Relaxed structures: P-4m2 CdZnTe2(100) [zincblende (110)] on Fmmm Cs2P3(111)

4 cells of CdZnTe2(100) on 2 of Cs2P3(111), with [010] along [10-1]; the film is strained by +2.3% and −2.4% in the plane and +0.1% along its normal. The learned potential PET-MAD placed the film on the substrate, for up to three pairs of terminations. DFT then relaxed up to 6 Å on each side of the interface, with the rest of the substrate held and the rest of the film rigid, and the same atoms of each slab alone.

The interface (20 Cd, 32 Cs, 48 P, 40 Te and 20 Zn atoms), relaxed in r2SCAN+rVV10:
160
Lattice="3.2338 8.2317 0 -10.4867 8.2317 0 0 0 60.48" pbc="T T F"
Cs -7.005 10.684 7.635
Cs -0.145 10.684 7.635
P 0 1.278 7.784
P -3.626 9.509 7.784
Cs -8.24 6.579 8.028
Cs -1.38 6.579 8.028
P -0.023 3.247 8.613
P -4.857 7.982 8.626
P 2.003 7.982 8.626
P -3.65 11.478 8.613
P -1.261 3.701 10.315
P -6.158 8.443 10.27
P 0.702 8.443 10.27
P -4.888 11.933 10.315
Cs -4.688 5.139 11.039
Cs -8.315 13.371 11.039
P -2.537 2.178 11.138
P -6.163 10.41 11.138
Cs -9.648 9.187 11.289
Cs -2.788 9.187 11.289
Cs -6.5 7.944 13.896
Cs 0.36 7.944 13.896
P -3.141 6.709 14.019
P -6.767 14.94 14.019
Cs -0.982 3.72 14.132
Cs -4.608 11.951 14.132
P -4.412 5.161 14.792
P -8.038 13.393 14.792
P -10.001 8.658 14.911
P -3.141 8.658 14.911
P -5.683 5.589 16.468
P 1.177 5.589 16.468
P -0.785 0.853 16.587
P -4.412 9.085 16.587
Cs -7.842 10.527 17.246
Cs -0.982 10.527 17.246
P -5.683 7.538 17.359
P 1.177 7.538 17.359
Cs -2.323 6.303 17.483
Cs -5.95 14.534 17.483
Cs -6.108 5.094 20.124
Cs 0.753 5.094 20.124
P -2.748 3.859 20.247
P -6.374 12.091 20.247
Cs -0.589 0.87 20.36
Cs -4.215 9.102 20.36
P -7.646 10.544 21.02
P -0.785 10.544 21.02
P -2.748 5.809 21.139
P -6.374 14.04 21.139
P -8.917 10.971 22.696
P -2.057 10.971 22.696
P -4.019 6.236 22.815
P -7.646 14.467 22.815
Cs -7.449 7.677 23.474
Cs -0.589 7.677 23.474
P -5.29 4.688 23.588
P 1.57 4.688 23.588
Cs -1.931 3.454 23.711
Cs -5.557 11.685 23.711
P -6.008 9.111 26.42
P 0.9 9.369 26.439
Cs -9.301 10.392 26.368
Cs -2.45 10.564 26.404
Cs -3.653 6.348 26.535
Cs -7.477 14.39 26.624
P -7.256 7.541 27.18
P -2.293 3.107 27.28
P -0.304 7.849 27.34
P -5.953 10.998 27.412
P -8.508 7.913 28.891
P -3.505 3.634 28.973
P -1.51 8.309 29.072
P -7.226 11.428 29.089
Cs 0.104 5.074 29.739
Cs -3.969 12.815 29.663
Cs -5.025 8.344 29.878
Cs 1.917 9.148 29.864
P -8.446 9.843 29.863
P -1.512 10.322 29.853
Cd -7.976 9.225 32.43
Cd -0.74 10.452 32.403
Te -1.516 3.702 32.677
Te -7.224 6.488 32.72
Te -5.509 10.544 32.704
Te 0.266 7.845 32.76
Cd -6.135 13.141 33.341
Cd -1.911 6.304 33.35
Te -9.786 9.203 34.708
Te -2.126 11.379 34.743
Zn -0.103 3.446 34.88
Zn -6.014 5.726 34.919
Zn 1.68 7.734 34.941
Zn -4.35 9.95 34.948
Te -8.358 13.343 34.924
Te -3.868 7.313 34.952
Cd -8.232 8.793 37.03
Cd -0.55 10.938 37.035
Te -1.332 4.105 37.121
Te -7.412 6.107 37.131
Cd -2.102 6.807 37.11
Te 0.308 8.264 37.134
Te -5.787 10.227 37.139
Cd -6.605 12.893 37.096
Zn 0.075 3.618 39.315
Zn -5.977 5.676 39.315
Te -3.789 7.218 39.315
Zn 1.692 7.734 39.315
Te -9.841 9.275 39.315
Zn -4.36 9.792 39.315
Te -2.172 11.333 39.315
Te -8.224 13.391 39.315
Te -1.315 4.072 41.532
Te -7.367 6.13 41.532
Cd -2.126 6.747 41.535
Te 0.302 8.188 41.532
Cd -8.178 8.805 41.535
Te -5.75 10.246 41.532
Cd -0.509 10.863 41.535
Cd -6.561 12.921 41.535
Zn 0.075 3.618 43.751
Zn -5.977 5.676 43.751
Te -3.789 7.218 43.751
Zn 1.692 7.734 43.751
Te -9.841 9.275 43.751
Zn -4.36 9.792 43.751
Te -2.172 11.333 43.751
Te -8.224 13.391 43.751
Te -1.315 4.072 45.968
Te -7.367 6.13 45.968
Cd -2.126 6.747 45.971
Te 0.302 8.188 45.968
Cd -8.178 8.805 45.971
Te -5.75 10.246 45.968
Cd -0.509 10.863 45.971
Cd -6.561 12.921 45.971
Zn 0.075 3.618 48.187
Zn -5.977 5.676 48.187
Te -3.789 7.218 48.187
Zn 1.692 7.734 48.187
Te -9.841 9.275 48.187
Zn -4.36 9.792 48.187
Te -2.172 11.333 48.187
Te -8.224 13.391 48.187
Te -1.379 4.087 50.341
Te -7.431 6.145 50.341
Te 0.238 8.203 50.341
Te -5.814 10.261 50.341
Cd -2.218 6.765 50.517
Cd -8.27 8.823 50.517
Cd -0.601 10.881 50.517
Cd -6.653 12.939 50.517
Zn 0.476 3.494 52.058
Zn -5.576 5.552 52.058
Zn 2.093 7.61 52.058
Zn -3.959 9.668 52.058
Te -3.719 7.197 52.858
Te -9.771 9.255 52.858
Te -2.102 11.313 52.858
Te -8.154 13.371 52.858

The strained slab of P-4m2 CdZnTe2(100) [zincblende (110)] alone (20 Cd, 40 Te and 20 Zn atoms), relaxed in r2SCAN+rVV10:
80
Lattice="3.2338 8.2317 0 -10.4867 8.2317 0 0 0 33.6" pbc="T T F"
Te -1.16 4.035 6.623
Te -7.212 6.093 6.623
Te 0.457 8.151 6.623
Te -5.595 10.209 6.623
Cd -1.695 6.624 7.361
Cd -7.747 8.682 7.361
Cd -0.078 10.74 7.362
Cd -6.13 12.798 7.362
Zn 0.028 3.625 8.917
Zn -6.023 5.683 8.917
Zn 1.645 7.741 8.917
Zn -4.407 9.799 8.917
Te -3.816 7.221 9.009
Te -9.868 9.279 9.009
Te -2.2 11.337 9.009
Te -8.251 13.395 9.009
Te -1.324 4.088 11.19
Te -7.376 6.146 11.19
Cd -2.138 6.771 11.234
Te 0.293 8.204 11.19
Cd -8.19 8.829 11.235
Te -5.759 10.261 11.19
Cd -0.521 10.887 11.234
Cd -6.573 12.945 11.234
Zn 0.036 3.619 13.421
Zn -6.016 5.677 13.421
Te -3.828 7.219 13.422
Zn 1.653 7.735 13.421
Te -9.88 9.277 13.422
Zn -4.399 9.793 13.421
Te -2.211 11.334 13.422
Te -8.263 13.392 13.422
Te -1.354 4.073 15.639
Te -7.406 6.131 15.639
Cd -2.166 6.748 15.641
Te 0.263 8.189 15.639
Cd -8.217 8.806 15.641
Te -5.789 10.247 15.639
Cd -0.549 10.864 15.641
Cd -6.6 12.922 15.641
Zn 0.036 3.619 17.857
Zn -6.016 5.677 17.857
Te -3.828 7.219 17.857
Zn 1.653 7.735 17.857
Te -9.88 9.277 17.857
Zn -4.399 9.793 17.857
Te -2.211 11.334 17.857
Te -8.263 13.392 17.857
Te -1.354 4.073 20.075
Te -7.406 6.131 20.075
Cd -2.166 6.748 20.077
Te 0.263 8.189 20.075
Cd -8.217 8.806 20.077
Te -5.789 10.247 20.075
Cd -0.549 10.864 20.077
Cd -6.6 12.922 20.077
Zn 0.036 3.619 22.293
Zn -6.016 5.677 22.293
Te -3.828 7.219 22.293
Zn 1.653 7.735 22.293
Te -9.88 9.277 22.293
Zn -4.399 9.793 22.293
Te -2.211 11.334 22.293
Te -8.263 13.392 22.293
Te -1.418 4.088 24.447
Te -7.47 6.146 24.447
Te 0.198 8.204 24.447
Te -5.853 10.262 24.447
Cd -2.257 6.766 24.623
Cd -8.309 8.824 24.623
Cd -0.64 10.882 24.623
Cd -6.692 12.94 24.623
Zn 0.436 3.495 26.164
Zn -5.615 5.553 26.164
Zn 2.053 7.611 26.164
Zn -3.998 9.669 26.164
Te -3.758 7.198 26.964
Te -9.81 9.256 26.964
Te -2.141 11.314 26.964
Te -8.193 13.372 26.964

The interface (20 Cd, 32 Cs, 48 P, 40 Te and 20 Zn atoms), relaxed in r2SCAN+rVV10:
160
Lattice="3.2338 8.2317 0 -10.4867 8.2317 0 0 0 60.48" pbc="T T F"
Cs -7.005 10.684 7.744
Cs -0.145 10.684 7.744
P 0 1.278 7.892
P -3.626 9.509 7.892
Cs -8.24 6.579 8.136
Cs -1.38 6.579 8.136
P -0.023 3.247 8.722
P -4.857 7.982 8.734
P 2.003 7.982 8.734
P -3.65 11.478 8.722
P -1.261 3.701 10.424
P -6.158 8.443 10.379
P 0.702 8.443 10.379
P -4.888 11.933 10.424
Cs -4.688 5.139 11.148
Cs -8.315 13.371 11.148
P -2.537 2.178 11.246
P -6.163 10.41 11.246
Cs -9.648 9.187 11.398
Cs -2.788 9.187 11.398
Cs -6.5 7.944 14.005
Cs 0.36 7.944 14.005
P -3.141 6.709 14.128
P -6.767 14.94 14.128
Cs -0.982 3.72 14.241
Cs -4.608 11.951 14.241
P -4.412 5.161 14.901
P -8.038 13.393 14.901
P -10.001 8.658 15.02
P -3.141 8.658 15.02
P -5.683 5.589 16.576
P 1.177 5.589 16.576
P -0.785 0.853 16.695
P -4.412 9.085 16.695
Cs -7.842 10.527 17.355
Cs -0.982 10.527 17.355
P -5.683 7.538 17.468
P 1.177 7.538 17.468
Cs -2.323 6.303 17.591
Cs -5.95 14.534 17.591
Cs -6.108 5.094 20.233
Cs 0.753 5.094 20.233
P -2.748 3.859 20.356
P -6.374 12.091 20.356
Cs -0.589 0.87 20.469
Cs -4.215 9.102 20.469
P -7.646 10.544 21.129
P -0.785 10.544 21.129
P -2.748 5.809 21.248
P -6.374 14.04 21.248
P -8.917 10.971 22.805
P -2.057 10.971 22.805
P -4.019 6.236 22.924
P -7.646 14.467 22.924
Cs -7.449 7.677 23.583
Cs -0.589 7.677 23.583
P -5.29 4.688 23.696
P 1.57 4.688 23.696
Cs -1.931 3.454 23.82
Cs -5.557 11.685 23.82
Cs -3.46 6.513 26.463
P -6.066 9.011 26.522
P 0.807 9.563 26.592
Cs -9.324 10.047 26.552
Cs -2.53 11.003 26.755
P -7.082 7.196 27.09
Cs -7.887 14.007 27.055
P -2.158 3.308 27.376
P -0.324 8.123 27.671
P -6.025 10.687 27.853
P -8.428 7.244 28.78
P -3.316 4.009 29.056
P -1.48 8.752 29.366
P -7.418 10.784 29.501
Cs -4.997 7.811 29.785
Cs -1.231 1.325 30.01
P -8.229 8.893 30.117
P -1.279 10.775 30.092
Cs -4.602 12.481 30.741
Cs -0.681 5.723 30.827
Zn -8.719 8.675 32.426
Te -7.618 15.186 32.404
Zn -1.111 10.838 32.48
Te 1.099 3.022 32.635
Te -4.748 5.255 32.599
Te -3.292 9.283 32.674
Zn -7.499 12.803 33.366
Zn -3.003 6.896 33.523
Cd 1.378 7.653 34.701
Te 0.34 10.253 34.716
Cd -6.391 5.601 34.842
Te -7.37 8.213 34.756
Cd -0.463 3.383 34.908
Cd -4.93 9.574 34.91
Te -1.063 6.148 35.028
Te -5.575 12.303 35.002
Zn -0.963 10.683 37.031
Te -4.78 5.043 37.081
Zn -2.619 6.612 37.145
Zn -8.642 8.655 37.061
Te -3.186 9.177 37.094
Te -9.224 11.234 37.101
Zn -7.069 12.817 37.143
Te -7.623 15.392 37.056
Cd -0.402 3.462 39.307
Cd -6.454 5.52 39.307
Te -1.213 6.137 39.304
Cd 1.215 7.578 39.307
Te -7.265 8.195 39.304
Cd -4.837 9.636 39.307
Te 0.404 10.253 39.304
Te -5.648 12.311 39.304
Te -4.791 5.05 41.523
Zn -2.603 6.591 41.523
Zn -8.655 8.649 41.523
Te -3.174 9.165 41.523
Zn -0.986 10.707 41.523
Te -9.226 11.223 41.523
Zn -7.038 12.765 41.523
Te -7.609 15.339 41.523
Cd -0.402 3.462 43.743
Cd -6.454 5.52 43.743
Te -1.213 6.137 43.74
Cd 1.215 7.578 43.743
Te -7.265 8.195 43.74
Cd -4.837 9.636 43.743
Te 0.404 10.253 43.74
Te -5.648 12.311 43.74
Te -4.791 5.05 45.959
Zn -2.603 6.591 45.959
Zn -8.655 8.649 45.959
Te -3.174 9.165 45.959
Zn -0.986 10.707 45.959
Te -9.226 11.223 45.959
Zn -7.038 12.765 45.959
Te -7.609 15.339 45.959
Cd -0.402 3.462 48.178
Cd -6.454 5.52 48.178
Te -1.213 6.137 48.176
Cd 1.215 7.578 48.178
Te -7.265 8.195 48.176
Cd -4.837 9.636 48.178
Te 0.404 10.253 48.176
Te -5.648 12.311 48.176
Te -4.76 5.071 50.38
Zn -2.553 6.611 50.442
Zn -8.605 8.669 50.442
Te -3.143 9.187 50.38
Zn -0.936 10.727 50.442
Te -9.195 11.245 50.38
Zn -6.988 12.784 50.442
Te -7.578 15.361 50.38
Cd -0.839 3.61 52.024
Cd -6.891 5.668 52.024
Cd 0.778 7.726 52.024
Cd -5.274 9.784 52.024
Te -1.387 6.206 52.746
Te -7.439 8.264 52.746
Te 0.23 10.322 52.746
Te -5.822 12.38 52.746

The strained slab of P-4m2 CdZnTe2(100) [zincblende (110)] alone (20 Cd, 40 Te and 20 Zn atoms), relaxed in r2SCAN+rVV10:
80
Lattice="3.2338 8.2317 0 -10.4867 8.2317 0 0 0 33.6" pbc="T T F"
Te 1.16 3.018 6.635
Te -4.893 5.075 6.633
Te 2.776 7.134 6.635
Te -3.274 9.19 6.635
Zn -3.04 6.722 7.449
Zn -9.092 8.78 7.45
Zn -1.423 10.838 7.449
Zn -7.475 12.897 7.449
Cd -0.366 3.457 8.954
Cd -6.417 5.515 8.953
Cd 1.251 7.572 8.953
Cd -4.8 9.63 8.954
Te -1.193 6.132 9.176
Te -7.245 8.189 9.176
Te 0.424 10.247 9.175
Te -5.627 12.304 9.176
Te -4.825 5.059 11.275
Te -3.208 9.175 11.276
Te -9.259 11.233 11.276
Te -7.642 15.348 11.276
Zn -2.636 6.597 11.354
Zn -8.688 8.655 11.354
Zn -1.019 10.713 11.354
Zn -7.071 12.771 11.354
Cd -0.408 3.447 13.527
Cd -6.46 5.505 13.527
Te -1.22 6.122 13.525
Cd 1.209 7.563 13.527
Te -7.272 8.18 13.525
Cd -4.843 9.621 13.527
Te 0.397 10.238 13.525
Te -5.655 12.296 13.525
Te -4.797 5.035 15.744
Zn -2.609 6.576 15.743
Zn -8.661 8.634 15.743
Te -3.18 9.151 15.744
Zn -0.993 10.692 15.743
Te -9.232 11.209 15.744
Zn -7.044 12.75 15.743
Te -7.615 15.324 15.744
Cd -0.408 3.447 17.963
Cd -6.46 5.505 17.963
Te -1.22 6.122 17.961
Cd 1.209 7.563 17.963
Te -7.272 8.18 17.961
Cd -4.843 9.621 17.963
Te 0.397 10.238 17.961
Te -5.655 12.296 17.961
Te -4.797 5.035 20.18
Zn -2.609 6.576 20.179
Zn -8.661 8.634 20.179
Te -3.18 9.151 20.18
Zn -0.993 10.692 20.179
Te -9.232 11.209 20.18
Zn -7.044 12.75 20.179
Te -7.615 15.324 20.18
Cd -0.408 3.447 22.399
Cd -6.46 5.505 22.399
Te -1.22 6.122 22.397
Cd 1.209 7.563 22.399
Te -7.272 8.18 22.397
Cd -4.843 9.621 22.399
Te 0.397 10.238 22.397
Te -5.655 12.296 22.397
Te -4.766 5.056 24.6
Te -3.149 9.172 24.6
Te -9.201 11.23 24.6
Te -7.584 15.346 24.6
Zn -2.559 6.596 24.663
Zn -8.611 8.654 24.663
Zn -0.942 10.712 24.663
Zn -6.994 12.77 24.663
Cd -0.846 3.595 26.244
Cd -6.897 5.653 26.244
Cd 0.771 7.711 26.244
Cd -5.28 9.769 26.244
Te -1.393 6.191 26.967
Te -7.445 8.249 26.967
Te 0.224 10.307 26.967
Te -5.828 12.365 26.967
